Relaxed crystal structures

PuPd8 (I4/mmm), relaxed in r2SCAN:
{"group": "I4/mmm", "cell": {"a": 8.422, "c": 4.061}, "sites": [["Pu", "2a", 0, 0, 0], ["Pd", "8h", 0.3309, 0.3309, 0], ["Pd", "8i", 0.3347, 0, 0]]}

V3Pd (Fm-3m), relaxed in r2SCAN:
{"group": "Fm-3m", "cell": {"a": 6.07}, "sites": [["Pd", "4a", 0, 0, 0], ["V", "4b", 0.5, 0.5, 0.5], ["V", "8c", 0.25, 0.25, 0.25]]}

MnPd (P4/mmm), relaxed in OFR2:
{"group": "P4/mmm", "cell": {"a": 2.776, "c": 3.657}, "sites": [["Mn", "1a", 0, 0, 0], ["Pd", "1d", 0.5, 0.5, 0.5]]}
